Relaxed point defects in Rb3InBi2 (Ibam)

Each is one defect in a periodic cell, named by the atoms that it adds and removes. Nearby atoms may have rearranged, and its site needn't be the most stable one. Unless it was free, the lattice is the bulk crystal's, which may come from another functional.

One interstitial H atom (Bi16HIn8Rb24, charge +1), relaxed in r2SCAN+rVV10:
49
Lattice="8.7811 0 -7.6871 8.7811 0 7.6871 0 -15.9053 0" pbc="T T T"
Rb 8.78 -0.063 -5.765
In 8.507 -8.003 -5.727
Bi 10.468 -9.439 -4.038
Bi 6.064 -14.383 -3.86
Rb 11.357 -13.183 -3.859
Rb 6.207 -2.721 -3.868
Rb 7.001 -10.822 -3.797
Bi 7 -6.366 -3.807
Rb 10.519 -5.22 -3.789
Bi 11.501 -1.651 -3.844
In 8.787 -7.983 -1.957
Rb 13.167 -8.019 -2.003
Rb 4.397 -8.112 -1.918
In 4.395 -0.049 -1.926
Rb 8.786 -0.038 -1.933
In 13.159 -0.039 -1.929
H 0.937 -4.952 -0.744
Rb 15.638 -5.247 -0.054
Bi 2.712 -14.39 0.007
Bi 11.491 -14.343 -0.013
Rb 15 -13.279 -0.006
Rb 6.205 -13.23 -0.001
Rb 1.735 -10.855 0.018
Rb 10.627 -10.732 0.021
Bi 7.144 -9.553 0.001
Bi 15.81 -9.63 -0.026
Bi 10.502 -6.439 -0.039
Rb 7.054 -5.201 -0.034
Rb 11.335 -2.76 -0.006
Rb 2.588 -2.701 0.027
Bi 6.077 -1.632 -0.004
Bi 14.84 -1.634 -0.012
Bi 1.678 -6.448 0.053
In 8.832 -7.973 1.926
Rb 13.142 -8.038 1.916
Rb 4.536 -7.761 1.9
In 13.151 -0.053 1.905
In 4.4 -0.049 1.932
Rb 8.781 -0.034 1.913
Rb 6.95 -10.779 3.743
Bi 6.068 -14.36 3.842
Rb 11.342 -13.264 3.847
Rb 10.724 -5.272 3.849
Rb 6.237 -2.743 3.846
Bi 11.48 -1.627 3.844
Bi 10.458 -9.629 3.851
Bi 7.212 -6.368 3.897
In 8.732 -8.119 5.726
Rb 8.774 -0.047 5.763

One interstitial H atom (Bi16HIn8Rb24, atomic moments summing to 0.5 μB), loosely relaxed in r2SCAN+rVV10:
49
Lattice="8.7811 0 -7.6871 8.7811 0 7.6871 0 -15.9053 0" pbc="T T T"
In 8.549 -8.04 -5.764
Rb 8.777 -0.069 -5.761
Bi 10.468 -9.453 -3.971
Bi 6.069 -14.367 -3.859
Rb 11.376 -13.151 -3.868
Rb 6.196 -2.767 -3.869
Rb 6.982 -10.78 -3.778
Bi 7.017 -6.416 -3.8
Rb 10.534 -5.256 -3.793
Bi 11.495 -1.656 -3.838
Rb 13.154 -7.983 -1.977
Rb 4.388 -8.087 -1.899
In 8.793 -8.001 -1.911
In 4.391 -0.046 -1.932
Rb 8.79 -0.025 -1.94
In 13.157 -0.042 -1.929
Rb 15.74 -5.26 -0.089
Bi 2.707 -14.384 0.007
Bi 11.488 -14.347 -0.011
Rb 14.995 -13.265 0.002
Rb 6.194 -13.231 0.01
Rb 1.714 -10.792 -0.022
Rb 10.639 -10.722 0.021
Bi 15.763 -9.663 -0.031
Bi 7.128 -9.609 0.031
Bi 10.505 -6.418 0.012
Rb 7.034 -5.209 -0.022
Rb 11.345 -2.773 0.009
Rb 2.593 -2.742 0.036
Bi 6.073 -1.63 -0.011
Bi 14.839 -1.641 -0.01
Bi 1.712 -6.385 0.119
In 8.809 -7.988 1.934
Rb 13.155 -8.016 1.927
Rb 4.489 -7.838 1.878
In 4.393 -0.055 1.932
In 13.16 -0.051 1.911
Rb 8.788 -0.035 1.916
Bi 6.076 -14.374 3.842
Rb 11.35 -13.241 3.831
Rb 6.94 -10.754 3.799
Bi 10.455 -9.62 3.846
Bi 7.138 -6.355 3.824
Rb 6.225 -2.764 3.838
Bi 11.486 -1.627 3.837
Rb 10.66 -5.279 3.882
In 8.721 -8.049 5.754
Rb 8.78 -0.068 5.761
H 9.838 -4.912 6.678

One interstitial H atom (Bi32HIn16Rb48, charge -1), relaxed in r2SCAN+rVV10:
97
Lattice="17.5621 0 0 8.7811 0 -15.3742 8.7811 15.9053 0" pbc="T T T"
Bi 11.479 1.582 -15.37
Rb 14.992 2.717 -15.365
Bi 15.871 6.363 -15.352
Bi 19.283 9.5 -15.35
Rb 24.489 10.68 -15.368
Rb 20.149 13.161 -15.362
Rb 23.733 2.703 -15.342
Rb 28.208 5.226 -15.343
Bi 23.611 14.334 -15.348
In 26.313 7.95 -13.457
Rb 13.204 8.08 -13.481
In 30.64 15.849 -13.485
In 13.133 0.026 -13.411
Rb 17.541 0.01 -13.448
Rb 22.006 7.796 -13.414
In 17.557 7.951 -13.437
Rb 17.556 15.862 -13.436
Bi 23.54 1.495 -11.654
Rb 20.1 2.723 -11.558
Bi 10.552 6.519 -11.565
Bi 14.809 1.62 -11.503
Rb 15.681 5.229 -11.528
Bi 19.199 6.334 -11.527
Bi 15.904 9.569 -11.514
Bi 24.66 9.554 -11.543
Rb 28.165 10.646 -11.54
Rb 19.417 10.685 -11.532
Rb 15.004 13.21 -11.524
Rb 23.782 13.175 -11.525
Bi 20.26 14.345 -11.479
Bi 28.999 14.252 -11.535
Rb 11.227 2.77 -11.36
Rb 24.862 4.91 -11.288
Rb 21.94 7.948 -9.657
In 30.698 15.889 -9.655
Rb 17.564 0.014 -9.608
Rb 8.782 0.311 -9.607
H 8.786 3.093 -9.61
Rb 13.2 7.954 -9.558
In 17.566 7.951 -9.607
In 26.35 7.978 -9.607
In 21.99 15.89 -9.56
Rb 6.337 2.765 -7.859
Rb 10.271 4.907 -7.938
Bi 20.317 1.616 -7.711
Rb 15.025 2.711 -7.658
Rb 19.45 5.227 -7.693
Bi 15.931 6.323 -7.696
Bi 24.586 6.509 -7.655
Bi 10.473 9.548 -7.664
Bi 19.232 9.557 -7.695
Rb 24.528 10.645 -7.674
Rb 15.715 10.684 -7.682
Rb 20.123 13.201 -7.69
Rb 28.907 13.17 -7.693
Bi 23.692 14.249 -7.682
Bi 14.867 14.342 -7.737
Bi 11.584 1.488 -7.559
In 4.428 0.02 -5.803
Rb 17.585 0.009 -5.766
Rb 13.123 7.781 -5.803
In 8.815 7.938 -5.755
In 17.569 7.937 -5.78
Rb 17.569 15.859 -5.78
Rb 21.92 8.06 -5.732
In 22.049 15.844 -5.73
Rb 11.39 2.696 -3.873
Rb 6.916 5.222 -3.865
Bi 19.246 6.352 -3.855
Bi 15.835 9.485 -3.875
Rb 14.973 13.154 -3.854
Bi 11.512 14.328 -3.865
Bi 6.08 1.579 -3.846
Bi 14.9 1.566 -3.796
Rb 20.132 2.711 -3.849
Rb 15.763 5.193 -3.835
Bi 10.431 6.309 -3.816
Bi 24.698 9.531 -3.813
Rb 10.628 10.676 -3.849
Rb 19.329 10.679 -3.835
Rb 23.804 13.127 -3.818
Bi 20.307 14.264 -3.838
In 4.39 0.001 -1.92
In 8.788 7.933 -1.906
Rb 13.167 7.914 -1.919
In 17.546 7.931 -1.933
Rb 21.944 7.95 -1.921
Rb 17.553 15.839 -1.946
Rb 26.352 15.84 -1.893
In 21.953 15.879 -1.92
Bi 11.443 1.569 -0.046
Rb 10.578 5.19 -0.002
Bi 15.909 6.315 -0.013
Bi 19.2 9.541 -0.035
Rb 7.014 10.684 -0.014
Rb 20.104 13.135 -0.023
Bi 23.6 14.269 -0.002
